Relaxed structures: Nb3Al on amorphous SiO2

The learned potential PET-MAD made the oxide and the electrode by melting and quenching. DFT then relaxed the atoms toward forces of 0.1 eV/Å.

A periodic stack of oxide and electrode (Al17Nb52O68Si34), relaxed in r2SCAN:
171
Lattice="10.5 0 0 0 10.5 0 0 0 26.1908" pbc="T T T"
O 1.422 5.375 0.199
O 6.034 7.386 0.175
O 7.976 2.864 0.309
O 8.422 8.625 0.268
Si 4.626 8.191 0.387
Si 2.489 2.103 0.762
O 6.083 1.11 0.995
Si 7.395 7.639 1.018
O 1.374 7.909 1.174
O 8.178 6.239 1.387
Si 7.471 1.817 1.473
O 1.737 0.951 1.59
O 8.604 0.693 1.799
O 3.206 3.124 1.794
O 4.378 8.429 1.976
O 6.923 8.201 2.463
O 10.145 9.057 2.627
Si 1.156 8.412 2.708
O 7.132 2.581 2.886
Si 8.371 5.892 2.94
Si 9.364 10.433 3.042
Si 1.584 0.713 3.186
Si 5.474 8.549 3.164
Si 3.259 3.147 3.412
O 9.348 4.634 3.44
O 2.026 9.648 3.351
O 0.036 0.909 3.608
O 1.619 7.108 3.576
O 6.962 5.679 3.738
O 2.631 4.571 3.822
O 5.698 10.035 3.751
O 4.766 2.983 3.941
O 9.255 6.938 3.89
O 2.451 1.84 3.962
O 8.311 10.159 4.214
Si 6.295 2.647 4.278
O 5.049 7.611 4.373
Si 2.136 5.919 4.56
Si 9.772 5.615 4.723
Si 6.851 10.303 4.885
O 6.576 1.369 5.245
Si 6.995 5.315 5.33
O 0.733 5.495 5.325
O 6.778 3.725 5.397
O 3.26 6.346 5.61
O 8.585 5.452 5.885
Si 4.649 7.235 5.944
O 5.939 6.12 6.222
O 6.752 9.399 6.175
Nb 7.174 2.226 7.804
Nb 3.426 8.652 7.928
Al 4.261 0.873 8.003
Nb 6.029 9.111 8.025
Nb 9.146 5.347 8.107
Al 1.238 0.258 8.275
Al 10.44 2.779 8.386
Al 1.401 5.234 8.43
Al 8.736 8.166 8.416
Nb 0.899 7.95 8.6
Nb 6.812 6.21 8.927
Nb 8.889 0.379 9.01
Nb 2.639 2.761 9.208
Nb 3.946 6.065 9.153
Nb 5.408 3.418 9.402
Nb 6.219 0.743 9.976
Nb 8.244 3.305 10.031
Nb 3.039 9.92 10.147
Nb 9.455 6.313 10.465
Al 0.679 4.141 10.719
Nb 5.027 8.022 10.711
Nb 0.706 1.439 10.753
Nb 1.973 7.264 10.81
Nb 7.546 8.676 10.904
Nb 10.326 9.32 10.961
Al 3.939 1.759 11.394
Nb 3.649 4.707 11.375
Al 8.387 0.993 11.635
Nb 6.596 5.616 11.627
Nb 6.324 2.867 12.272
Nb 5.769 10.357 12.628
Nb 9.281 3.673 12.679
Nb 2.536 10.152 12.65
Nb 1.266 5.696 12.914
Nb 9.054 6.896 12.901
Nb 1.996 2.865 13.009
Nb 3.692 7.299 13.171
Al 10.457 0.894 13.297
Nb 6.415 7.754 13.452
Al 8.543 9.557 13.552
Nb 4.526 4.443 14.054
Nb 4.434 1.427 14.186
Nb 7.899 1.811 14.33
Nb 0.789 8.556 14.251
Nb 7.256 4.996 14.52
Al 1.826 0.768 15.078
Nb 0.293 3.145 15.065
Nb 10.069 5.818 15.192
Nb 2.51 6.033 15.336
Nb 3.65 9.132 15.368
Nb 6.652 10.172 15.549
Al 5.157 6.716 15.652
Nb 8.129 7.712 15.719
Nb 9.7 0.161 15.986
Nb 3.08 2.969 16.128
Al 6.036 2.891 16.156
Nb 8.791 3.53 16.633
Nb 0.659 7.866 16.763
Al 4.574 0.758 16.956
Nb 0.619 1.951 17.49
Nb 4.376 4.657 17.518
Nb 1.408 5.073 17.486
Nb 6.775 5.478 17.461
Al 5.841 8.503 17.502
Nb 7.818 1.084 17.624
Nb 2.038 10.199 17.551
Al 3.279 7.412 17.795
Al 9.352 6.147 17.895
Nb 8.624 9.045 17.924
O 2.587 10.028 19.467
O 7.364 0.102 20.081
O 4.296 4.207 20.113
Si 4.248 8.158 20.091
O 9.428 8.907 20.211
O 2.587 2.059 20.284
O 5.114 9.59 20.436
O 5.219 1.804 20.492
O 5.145 6.771 20.53
Si 2.344 0.502 20.701
Si 3.943 2.756 20.833
Si 5.917 0.416 20.879
Si 8.074 9.453 21.029
O 0.815 0.266 21.194
Si 4.763 5.387 21.217
O 3.269 8.208 21.464
Si 10.364 9.524 21.473
O 7.099 8.323 21.621
O 3.326 0.239 21.991
O 5.98 4.688 22.104
O 3.476 5.521 22.226
O 9.016 10.121 22.193
O 6.583 0.611 22.377
O 3.661 2.988 22.417
O 0.487 8.343 22.368
Si 3.552 9.257 22.661
Si 6.416 8.116 23.107
O 5.074 9.05 23.233
Si 3.345 4.312 23.316
O 5.874 6.69 23.56
Si 6 5.095 23.712
Si 7.093 1.151 23.834
O 8.02 2.484 23.813
O 2.425 9.221 23.849
Si 0.941 8.557 23.92
O 1.895 4.308 24.015
O 7.716 8.328 24.035
O 4.609 4.502 24.348
O 5.699 1.372 24.613
O 7.277 4.732 24.639
O 10.223 9.358 24.649
O 7.958 0.201 24.826
O 1.11 7.206 24.762
Si 8.322 3.534 25.038
O 9.858 4.106 25.035
Si 8.633 9.255 24.977
Si 0.965 4.185 25.356
O 4.805 9.659 25.917
Si 5.068 0.761 25.964
O 3.635 1.474 26.035
O 3.446 7.252 25.99
O 1.357 2.796 26.055
Si 1.857 6.93 26.178

A periodic stack of oxide and electrode (Al17Nb52O68Si34), relaxed in r2SCAN:
171
Lattice="10.5 0 0 0 10.5 0 0 0 27.1397" pbc="T T T"
O 3.505 0.49 0.072
O 2.452 4.007 0.614
O 5.096 9.023 0.845
O 9.783 7.94 1.038
Si 6.477 8.217 1.02
Si 0.27 6.678 1.263
Si 4.077 10.178 1.329
O 7.612 9.292 1.391
O 9.923 5.332 1.611
O 1.45 1.771 1.876
O 2.796 9.361 1.914
O 9.858 10.491 1.872
Si 2.213 3.223 2.036
Si 9.09 9.068 1.996
O 6.301 7.062 2.177
O 4.811 0.776 2.276
Si 0.02 1.313 2.537
O 9.613 2.687 2.474
O 1.227 7.213 2.469
O 3.6 3.002 2.822
Si 10.123 4.217 2.779
O 3.739 7.012 2.822
Si 2.514 8.087 2.874
O 1.238 4.116 2.981
Si 5.215 7.391 3.332
Si 4.404 1.761 3.501
O 8.896 8.494 3.507
O 5.329 9.021 3.646
O 9.388 4.827 4.041
O 0.222 0.844 4.079
O 2.392 8.76 4.342
O 3.43 0.864 4.444
O 5.627 2.417 4.357
O 5.449 7.048 4.93
Si 8.631 8.376 5.117
O 7.065 4.574 5.236
Si 2.977 10.011 5.209
Si 5.601 8.691 5.253
Si 8.588 5.156 5.391
Si 0.131 0.265 5.581
Si 6.325 3.165 5.646
O 8.684 6.793 5.566
O 7.162 8.978 5.579
O 9.75 9.396 5.736
O 4.34 9.455 5.995
O 1.67 10.457 6.093
O 7.543 2.208 6.236
O 10.062 1.494 6.501
O 9.33 4.205 6.527
O 5.289 3.28 6.882
Si 8.905 2.666 7.203
Nb 3.549 4.533 7.61
Nb 0.708 4.144 8.307
Al 2.252 6.958 8.25
Nb 6.563 1.695 8.38
Nb 0.4 1.404 8.591
Nb 3.334 9.534 8.919
Al 6.088 9.544 8.918
Al 8.588 10.311 9.083
Nb 4.996 6.826 9.187
Nb 0.607 9.081 9.154
Al 2.763 2.468 9.297
Nb 5.158 3.788 9.334
Al 7.397 5.252 9.431
Nb 10.392 6.29 9.681
Nb 8.635 2.598 9.765
Nb 2.767 5.113 10.202
Nb 7.7 7.768 10.239
Al 4.841 1.133 10.412
Nb 2.221 0.181 10.945
Nb 0.568 3.221 10.968
Nb 2.599 7.709 11.008
Al 9.995 0.618 11.188
Nb 4.995 8.901 11.36
Nb 7.223 0.076 11.554
Nb 6.525 3.142 11.586
Nb 9.956 8.316 11.574
Nb 8.75 5.439 11.763
Nb 5.446 5.768 11.841
Nb 3.356 3.239 12.097
Al 0.841 5.951 12.159
Nb 8.859 2.631 12.869
Al 7.371 7.733 12.985
Nb 4.23 0.922 13.075
Nb 1.243 1.192 13.287
Nb 1.614 8.768 13.281
Nb 4.261 7.858 13.671
Nb 9.022 10.084 13.723
Al 6.703 1.539 13.877
Nb 2.804 5.576 13.9
Nb 0.029 4.096 14.124
Nb 5.227 3.923 14.19
Al 7.811 5.231 14.204
Nb 10.078 7.01 14.424
Nb 6.014 9.61 14.544
Nb 2.407 2.749 15.173
Al 3.12 10.232 15.257
Al 10.22 1.711 15.43
Nb 5.611 6.427 15.569
Nb 0.42 9.605 15.66
Nb 8.005 8.153 15.838
Nb 7.81 3.023 15.93
Nb 2.664 7.537 15.938
Nb 5.022 1.689 16.02
Nb 7.885 0.395 16.174
Al 1.081 5.415 16.321
Nb 3.643 4.353 16.703
Nb 8.869 5.41 16.829
Nb 5.253 9.076 17.12
Nb 6.226 4.496 17.412
Nb 2.25 1.29 17.457
Nb 10.093 7.766 17.513
Nb 0.106 3.233 17.596
Nb 2.316 9.287 17.762
Al 10.137 0.371 18.005
Nb 4.25 6.622 18.028
Al 6.99 7.029 18.136
Nb 6.24 1.33 18.282
Al 7.809 9.473 18.529
Nb 8.288 2.707 18.578
O 0.173 3.325 19.855
O 2.481 2.106 20.416
O 4.98 1.01 20.752
Si 0.898 2.078 20.774
O 0.288 0.598 21.016
O 6.071 5.698 20.965
Si 3.881 2.188 21.216
O 8.608 4.197 21.173
Si 10.24 4.181 21.244
O 0.024 8.282 21.166
O 4.483 3.659 21.319
O 0.27 5.657 21.643
Si 7.515 5.322 21.688
O 8.389 6.665 21.868
Si 0.152 9.749 21.913
Si 9.973 7.024 22.049
O 0.539 3.034 22.099
Si 5.236 4.839 22.123
Si 4.85 0.331 22.277
O 4.122 9.395 22.438
O 3.736 1.497 22.701
O 1.49 9.671 22.824
O 9.278 9.795 22.806
O 6.674 4.557 22.912
O 4.136 5.497 23.083
O 6.189 0.451 23.169
Si 2.866 9.153 23.479
O 10.099 7.498 23.625
O 2.776 7.583 23.859
Si 9.122 8.748 24.068
O 10.258 1.72 24.287
O 7.677 8.05 24.287
Si 3.782 6.418 24.375
Si 6.256 0.581 24.803
O 5.172 7.131 24.818
O 3.172 9.993 24.814
O 7.714 1.163 25.236
O 4.957 1.44 25.278
Si 6.41 8.047 25.301
O 9.495 9.727 25.323
Si 9.317 0.865 25.362
O 2.241 1.859 25.434
O 6.019 9.61 25.427
Si 0.704 2.348 25.508
O 3.071 5.497 25.521
Si 3.473 0.84 25.658
O 0.831 3.961 25.708
Si 1.892 4.931 26.515
O 10.177 1.576 26.6
O 6.835 7.497 26.758
O 1.151 6.263 27.095

A periodic stack of oxide and electrode (Al17Nb52O68Si34), relaxed in r2SCAN:
171
Lattice="10.5 0 0 0 10.5 0 0 0 27.1868" pbc="T T T"
O 0.498 2.088 0.25
Si 1.533 9.587 0.196
O 1.242 5.564 0.384
Si 0.18 6.797 0.47
O 1.035 8.139 0.628
O 3.624 4.495 0.926
Si 3.634 2.863 1.044
O 6.023 8.12 1.244
O 1.576 0.037 1.499
O 5.028 2.195 1.514
Si 1.068 1.569 1.691
O 9.681 6.799 1.731
O 2.39 2.45 2.015
O 6.63 10.498 2.259
Si 6.464 8.889 2.606
Si 5.772 1.337 2.658
O 10.406 1.588 2.822
O 7.88 8.213 3.135
Si 9.094 7.094 3.207
O 6.721 2.412 3.407
O 5.188 8.79 3.636
O 4.625 0.821 3.668
O 8.52 5.658 3.687
O 10.329 7.417 4.268
Si 10.044 1.925 4.378
O 10.098 3.55 4.44
Si 4.499 9.969 4.557
O 3.975 4.348 4.684
Si 9.025 4.69 4.878
O 8.532 1.561 4.97
Si 7.172 2.535 4.954
O 2.902 9.984 5.008
O 0.695 1.155 5.23
O 7.695 3.982 5.427
O 1.801 5.846 5.481
Si 0.386 6.675 5.648
O 3.162 2.009 5.667
Si 2.171 0.761 5.787
O 5.766 2.466 5.828
Si 4.277 3.14 5.778
Si 3.344 5.391 5.824
O 5.423 10.063 5.866
O 9.736 5.584 6.01
O 4.19 6.696 6.156
O 0.374 7.696 6.908
O 3.775 4.177 7.007
O 2.002 0.393 7.358
Si 5.566 9.621 7.465
Nb 4.079 7.553 7.948
Nb 1.683 8.942 7.884
Nb 6.089 5.638 8.995
Nb 9.717 7.471 8.972
Nb 6.474 0.852 9.088
Al 0.934 3.978 9.086
Al 8.955 4.737 9.129
Nb 9.536 9.996 9.198
Al 2.081 6.344 9.277
Nb 1.657 0.999 9.527
Nb 6.881 8.681 9.509
Nb 9.529 2.09 9.573
Nb 3.791 4.138 9.557
Al 4.077 9.881 9.58
Nb 6.809 3.367 10.385
Nb 1.613 8.711 10.497
Nb 4.655 7.144 10.576
Nb 4.519 1.757 11.04
Nb 7.675 6.136 11.076
Nb 7.812 0.759 11.295
Nb 10.474 6.145 11.267
Nb 1.829 3.039 11.488
Nb 8.972 8.613 11.628
Nb 9.411 3.338 11.786
Nb 5.838 9.732 11.836
Al 2.654 5.83 11.931
Nb 0.067 0.477 11.997
Nb 5.14 4.724 11.963
Nb 2.466 0.514 12.844
Al 3.707 8.476 12.791
Nb 1.113 8.02 13.066
Nb 6.263 7.267 13.239
Nb 6.138 2.284 13.344
Nb 8.119 4.578 13.548
Nb 0.786 5.082 13.7
Nb 3.238 3.25 13.847
Al 8.636 1.497 13.982
Al 9.218 7.092 13.982
Nb 7.662 9.389 14.194
Nb 4.677 0.238 14.308
Nb 0.466 2.61 14.477
Al 5.582 4.641 14.595
Nb 3.536 6.415 14.64
Nb 10.454 9.854 14.743
Nb 2.757 9.211 15.342
Nb 7.191 6.416 15.702
Al 0.984 7.161 15.651
Al 4.761 2.48 15.946
Nb 6.806 0.629 16.026
Nb 2.073 1.318 16.03
Nb 7.704 3.286 16.096
Nb 9.732 5.186 16.101
Nb 5.522 8.304 16.298
Nb 2.12 4.624 16.456
Nb 8.9 8.11 16.911
Nb 9.367 0.813 17.044
Nb 5.18 4.927 17.267
Nb 4.303 0.109 17.386
Nb 3.119 7.374 17.405
Al 0.911 9.267 17.413
Nb 10.479 3.043 17.769
Al 7.966 5.331 18.143
Nb 6.336 2.312 18.184
Al 3.418 2.72 18.167
Nb 0.56 6.28 18.202
Al 7.01 9.684 18.258
Nb 5.903 7.042 18.672
Al 3.248 5.359 19.087
Si 9.52 1.047 19.733
Al 5.812 4.563 19.875
O 10.178 2.73 19.975
O 6.386 2.901 20.362
O 0.069 10.495 20.516
O 0.293 7.718 20.775
O 8.304 1.205 20.893
O 0.758 5.022 20.926
O 5.766 0.433 21.199
Si 6.83 1.684 21.349
Si 10.473 3.597 21.311
Si 0.118 9.219 21.492
Si 0.831 6.481 21.706
O 4.037 8.986 22.111
O 9.207 4.107 22.231
O 2.325 6.882 22.208
O 0.802 2.59 22.278
O 9.213 9.143 22.273
Si 5.302 9.949 22.42
O 1.408 9.299 22.508
Si 2.71 8.357 22.818
O 6.595 9.041 22.794
O 6.747 2.137 22.922
O 10.323 6.355 22.975
Si 8.096 9.089 23.409
Si 9.655 4.987 23.549
O 4.883 0.448 23.64
Si 0.877 2.7 23.896
Si 5.74 1.743 24.146
O 2.39 2.408 24.298
O 0.363 4.19 24.278
O 8.304 7.813 24.344
O 8.246 10.392 24.349
O 2.989 8.166 24.401
O 4.84 3.023 24.547
O 8.482 5.288 24.608
O 10.453 1.704 24.748
Si 3.42 3.095 25.312
O 6.436 1.292 25.535
Si 8.45 6.681 25.458
O 2.922 4.601 25.621
Si 7.67 0.299 25.806
O 5.213 8.385 25.835
Si 3.618 8.194 25.89
Si 10.326 1.184 26.266
O 9.828 6.811 26.286
O 0.496 10.212 26.311
O 7.209 6.804 26.484
O 8.766 1.126 26.633
O 3.424 2.29 26.719
O 2.99 9.439 26.708
O 7.377 9.472 26.667
O 3.378 6.848 26.75
Si 6.434 8.18 26.872
Si 2.775 5.388 27.038

A periodic stack of oxide and electrode (Al17Nb52O68Si34), relaxed in r2SCAN:
171
Lattice="10.5 0 0 0 10.5 0 0 0 26.5542" pbc="T T T"
Si 2.119 1.88 0.004
Si 8.079 3.613 0.172
O 6.749 4.529 0.316
O 4.071 8.328 0.345
O 0.753 2.272 0.793
Si 5.253 4.95 0.788
O 7.893 2.17 0.887
O 9.389 4.234 0.886
O 3.373 1.783 1.002
O 8.928 8.57 1.057
O 1.38 4.746 1.411
Si 0.232 3.612 1.543
O 5.2 6.34 1.617
O 4.717 3.84 1.821
Si 4.087 7.504 1.765
O 2.606 6.947 2.042
O 5.78 1.458 2.121
Si 4.397 2.298 2.143
O 10.45 6.761 2.315
Si 7.314 1.885 2.361
Si 1.379 6.006 2.436
Si 9.726 8.203 2.416
O 0.447 9.244 2.632
O 4.43 8.43 3.026
O 8.161 0.715 3.12
O 0.041 3.342 3.141
O 7.492 3.227 3.311
O 1.714 0.77 3.538
O 3.825 2.191 3.636
O 8.705 8.411 3.654
O 1.531 5.361 3.93
Si 0.935 9.942 3.992
Si 0.809 3.985 4.442
Si 5.136 8.703 4.44
O 5.384 10.303 4.425
Si 8.707 0.551 4.64
Si 2.641 1.619 4.563
O 6.415 7.744 4.615
O 8.662 6.129 4.709
Si 7.52 3.05 4.933
Si 8.018 7.596 4.9
O 10.13 10.399 4.857
O 1.827 9.025 4.966
O 1.843 2.926 5.08
O 6.181 2.192 5.215
O 8.81 2.063 5.31
Si 6.054 0.639 5.627
O 7.564 10.429 5.627
O 10.304 4.308 5.655
O 3.028 0.633 5.793
O 4.229 8.544 5.819
O 7.656 4.288 5.935
Si 9.092 5.354 6.118
Si 2.7 9.509 6.344
O 8.331 8.001 6.426
O 5.406 0.555 7.079
Al 1.349 7.019 7.361
Al 4.88 8.408 7.639
Nb 9.137 1.543 7.715
Nb 7.762 4.087 8.178
Nb 9.301 6.882 8.182
Nb 7.684 9.128 8.151
Al 10.373 9.579 8.303
Nb 0.038 3.828 8.406
Nb 6.707 1.314 8.639
Nb 3.972 0.777 8.686
Nb 2.51 8.896 8.826
Al 2.923 3.497 9.119
Al 6.732 6.515 9.2
Al 4.082 6.284 9.295
Al 1.042 1.182 9.558
Nb 1.259 5.897 9.821
Nb 5.818 3.846 9.862
Nb 5.582 8.949 10.217
Nb 8.883 2.514 10.449
Nb 8.66 10.359 10.525
Nb 8.715 5.047 10.726
Al 8.364 7.706 10.963
Nb 0.541 8.992 10.957
Nb 6.067 0.987 11.169
Nb 0.916 3.596 11.159
Al 2.96 7.567 11.31
Nb 3.153 10.363 11.252
Nb 3.411 4.844 11.614
Nb 3.526 2.304 11.693
Nb 5.758 6.369 11.912
Nb 0.584 1.177 12.338
Nb 6.543 3.717 12.379
Nb 0.412 6.326 12.361
Al 8.274 1.296 12.889
Nb 4.683 8.712 13.168
Nb 7.175 9.184 13.151
Nb 9.578 3.7 13.437
Nb 9.685 8.84 13.402
Al 8.203 6.265 13.531
Nb 1.826 9.124 13.467
Al 2.983 6.436 13.848
Nb 5.637 1.037 13.855
Nb 1.759 3.735 13.996
Nb 4.331 3.734 14.4
Nb 3.096 0.913 14.494
Nb 0.563 1.049 15.044
Nb 7.09 3.393 15.019
Nb 5.728 6.555 14.995
Nb 0.188 6.132 15.17
Nb 8.164 0.749 15.523
Al 6.062 9.388 15.699
Nb 3.565 8.37 15.818
Nb 0.772 8.694 16.024
Nb 10.097 3.496 16.149
Nb 8.542 8.143 16.079
Al 2.667 2.809 16.545
Al 7.979 5.482 16.522
Nb 2.815 5.602 16.451
Nb 5.269 1.391 16.699
Nb 5.239 4.356 17.037
Nb 2.424 0.063 17.428
Nb 10.115 0.626 17.442
Nb 7.666 2.631 17.457
Nb 5.555 7.313 17.542
Nb 10.311 6.548 17.731
Al 7.457 10.012 17.963
Al 2.441 7.716 18.229
Nb 4.658 9.618 18.202
Nb 10.394 8.897 18.658
O 5.419 3.955 19.481
O 3.092 2.043 20.386
O 7.979 2.991 20.38
Si 4.19 3.309 20.479
O 0.32 3.054 20.58
Si 6.578 3.809 20.731
O 2.917 4.326 20.824
Si 1.899 3.024 21.059
O 0.338 9.009 21.145
Si 9.374 2.496 21.163
O 9.542 0.876 21.306
O 6.95 5.251 21.373
O 9.02 6.865 21.422
O 5.4 3.05 21.609
Si 10.097 7.845 22.112
Si 10.234 10.229 22.188
Si 7.822 6.214 22.339
O 1.804 2.689 22.647
O 9.08 2.978 22.666
O 9.316 9.073 22.914
O 7.024 7.433 23.049
O 0.542 6.986 23.105
O 0.693 0.283 23.377
O 8.509 5.371 23.529
O 2.913 4.747 23.744
Si 9.217 3.974 23.919
Si 1.798 3.596 23.978
O 0.29 4.163 24.211
O 3.82 7.096 24.472
Si 6.76 8.194 24.46
O 5.394 9.14 24.486
Si 0.848 7.269 24.7
O 1.617 8.694 24.703
Si 0.994 10.166 24.879
Si 3.209 5.71 25
O 8.421 3.361 25.169
O 7.91 9.028 25.17
O 2.297 2.935 25.351
O 1.718 6.167 25.492
O 9.954 7.425 25.496
Si 4.717 8.002 25.456
O 6.143 7.156 25.583
O 2.036 0.487 25.76
O 10.145 10.067 25.76
Si 9.223 8.772 26.044
O 4.177 5.064 26.117

A periodic stack of oxide and electrode (Al17Nb52O68Si34), relaxed in r2SCAN:
171
Lattice="10.5 0 0 0 10.5 0 0 0 26.9073" pbc="T T T"
Si 1.373 0.448 0.044
O 6.279 4.477 0.081
Si 1.383 6.07 0.47
O 2.07 1.835 0.619
Si 1.099 3.146 0.791
O 8.233 9.572 0.864
O 5.45 8.069 1.059
O 1.569 4.627 1.216
O 1.572 9.79 1.161
Si 6.159 5.106 1.546
O 1.069 7.222 1.576
O 7.414 6.197 1.749
O 10.485 2.738 1.924
O 4.713 5.766 1.88
Si 1.748 8.554 2.207
Si 4.7 7.36 2.298
Si 8.13 9.882 2.431
O 3.273 8.091 2.516
O 6.735 0.237 2.595
O 9.538 0.116 2.836
O 6.741 4.198 2.814
O 9.413 4.867 2.986
Si 7.9 5.356 3.078
Si 10.178 3.508 3.307
O 7.954 8.639 3.471
O 1.041 9.107 3.584
O 5.56 7.462 3.651
Si 0.25 10.487 3.923
Si 6.036 0.522 4.015
O 1.374 1.217 4.028
O 4.867 1.646 4.072
O 1.071 3.826 4.072
O 9.324 2.632 4.397
O 7.743 6.214 4.426
Si 7 7.666 4.372
O 7.28 1.078 4.921
Si 1.65 2.582 4.912
O 5.428 9.778 4.856
O 9.971 0.191 5.368
O 3.117 3.051 5.352
Si 4.33 1.989 5.585
Si 9.6 1.734 5.723
O 6.832 8.049 5.944
O 0.597 2.372 6.258
O 3.631 0.788 6.354
Si 5.582 9.115 6.418
Si 6.948 1.391 6.473
O 5.683 2.423 6.46
O 8.458 1.944 6.909
O 6.592 10.448 7.126
Al 1.021 2.197 8.168
Nb 3.138 0.418 8.251
Nb 8.067 6.905 8.367
Nb 4.004 8.674 8.739
Al 1.315 9.002 8.949
Al 5.717 4.205 9.063
Nb 6.65 9.427 9.078
Al 9.286 9.207 9.191
Nb 8.683 2.257 9.422
Nb 10.422 6.653 9.44
Nb 5.722 6.843 9.502
Al 0.366 3.924 9.941
Nb 2.896 2.354 10.217
Nb 3.106 4.842 10.281
Nb 0.35 0.976 10.407
Nb 8.198 4.768 10.41
Al 4.914 0.504 10.456
Nb 2.845 7.219 10.873
Al 2.628 9.909 10.947
Nb 7.752 0.151 11.015
Nb 8.038 7.445 11.27
Nb 5.732 2.954 11.382
Nb 0.032 8.755 11.582
Nb 5.516 5.709 11.854
Nb 0.557 5.931 11.997
Nb 5.224 8.606 11.952
Nb 8.237 2.131 12.495
Nb 0.517 3.098 12.525
Nb 3.028 1.23 12.844
Al 5.78 0.836 13.085
Al 3.056 4.016 13.127
Nb 8.567 4.963 13.077
Nb 0.033 0.403 13.296
Nb 2.08 8.623 13.378
Nb 7.821 9.63 13.539
Nb 5.916 3.804 13.845
Nb 3.78 6.555 13.873
Nb 6.682 6.963 14.116
Nb 9.65 7.68 14.106
Nb 0.869 5.439 14.743
Nb 4.851 9.312 14.677
Nb 4.189 1.998 15.204
Nb 9.23 2.479 15.152
Nb 1.415 2.607 15.16
Nb 2.115 0.111 15.569
Nb 6.805 1.135 15.704
Nb 8.514 5.271 15.708
Nb 9.951 9.917 15.878
Nb 2.257 7.901 15.981
Nb 6.021 4.484 16.256
Nb 3.258 4.593 16.261
Nb 7.413 8.686 16.272
Al 4.944 7.197 16.567
Al 10.112 7.186 16.841
Al 0.168 4.037 17.127
Nb 4.447 10.032 17.118
Nb 10.056 1.259 17.732
Nb 2.361 1.904 17.847
Al 5.107 2.321 17.834
Al 7.941 3.167 17.947
Nb 7.498 6.133 18.021
Nb 1.994 6.13 18.088
Al 1.563 9.678 18.14
Nb 7.089 0.307 18.158
Al 4.708 5.485 18.478
Al 9.173 9.088 18.55
Nb 6.319 8.244 18.941
Nb 3.588 7.994 19.152
O 7.976 4.667 19.435
Nb 4.147 0.168 19.515
Si 0.53 3.721 19.576
O 1.319 5.171 19.891
O 1.731 2.66 20.099
O 9.917 3.651 20.803
Si 2.327 6.184 20.831
Si 8.594 4.603 20.936
O 3.72 9.051 21.072
O 9.102 6.079 21.409
O 3.061 0.899 21.51
Si 1.815 1.967 21.569
O 3.408 5.197 21.611
O 10.013 8.563 21.631
O 0.463 1.049 21.7
O 7.493 3.989 21.965
O 1.222 6.587 21.994
Si 10.178 7.019 22.196
Si 3.028 9.901 22.23
Si 0.024 10.023 22.213
O 2.297 3.067 22.689
O 1.511 9.57 22.735
O 4.976 3.413 22.822
Si 3.521 4.185 22.86
Si 6.588 3.252 23.092
O 9.187 10.374 23.055
O 7.116 1.689 23.223
O 3.819 9.983 23.634
O 9.853 6.814 23.778
Si 8.391 0.959 23.933
O 3.348 5.108 24.219
O 9.481 2.099 24.356
O 6.834 3.933 24.524
O 2.712 7.812 24.605
Si 3.133 9.363 24.971
Si 3.425 6.435 25.157
O 8.021 0.192 25.323
Si 9.537 6.736 25.358
O 4.963 6.828 25.519
O 1.979 10.346 25.565
O 8.31 5.712 25.686
O 9.325 8.289 25.799
O 6.8 8.534 25.792
Si 9.742 2.311 25.934
Si 7.505 4.321 25.921
O 4.273 9.318 26.106
O 0.452 3.341 26.219
O 0.254 6.153 26.241
Si 8.139 9.315 26.185
Si 5.372 8.162 26.362
O 8.411 3.077 26.495
O 10.318 0.909 26.623
O 2.792 6.225 26.626
